Relaxed structures: Cmcm V2B3(010) on Fm-3m TiN(100)

1 cell of V2B3(010) on 1 of TiN(100), with [100] along [011]; the film is strained by +0.8% and −0.9% in the plane and +0.2% along its normal. The learned potential PET-MAD placed the film on the substrate, for up to three pairs of terminations. DFT then relaxed up to 6 Å on each side of the interface, with the rest of the substrate held and the rest of the film rigid, and the same atoms of each slab alone.

The interface (12 B, 6 N, 6 Ti and 8 V atoms), relaxed in r2SCAN+rVV10:
32
Lattice="2.9929 0 0 0 2.9929 0 0 0 43.2" pbc="T T F"
N 0.001 2.993 7.09
Ti 1.496 1.494 7.272
N 1.496 1.495 9.253
Ti 2.991 2.991 9.273
Ti 1.494 1.496 11.353
N 2.992 2.992 11.383
Ti 2.992 0 13.457
N 1.495 1.496 13.479
N 2.992 0 15.605
Ti 1.496 1.497 15.583
N 1.496 1.497 17.645
Ti 2.992 0.001 17.762
V 1.496 1.498 19.618
B 0 0.001 20.224
B 0 1.498 21.181
V 1.496 0.001 22.052
B 0 1.498 22.909
B 0 0.002 23.765
V 1.497 1.498 24.626
B 2.993 0.001 25.489
B 2.992 1.497 26.429
V 1.496 0.001 27.098
V 2.991 1.497 28.74
B 1.495 0.001 29.41
B 1.496 1.498 30.35
V 2.992 0.001 31.213
B 1.496 1.499 32.077
B 1.496 0.002 32.931
V 0 1.499 33.76
B 1.494 0.002 34.664
B 1.494 1.496 35.635
V 2.99 0.001 36.147

The strained slab of Cmcm V2B3(010) alone (12 B and 8 V atoms), relaxed in r2SCAN+rVV10:
20
Lattice="2.9929 0 0 0 2.9929 0 0 0 30.24" pbc="T T F"
V 1.499 1.501 6.837
B 0.003 0.004 7.419
B 0.003 1.501 8.344
V 1.5 0.004 9.25
B 0.003 1.501 10.1
B 0.003 0.004 10.958
V 1.5 1.501 11.824
B 0.003 0.004 12.687
B 0.002 1.5 13.627
V 1.499 0.004 14.296
V 0.001 1.5 15.938
B 1.498 0.003 16.608
B 1.499 1.5 17.548
V 0.002 0.004 18.411
B 1.499 1.501 19.275
B 1.499 0.005 20.13
V 0.003 1.501 20.958
B 1.498 0.004 21.862
B 1.497 1.498 22.833
V 0 0.004 23.345
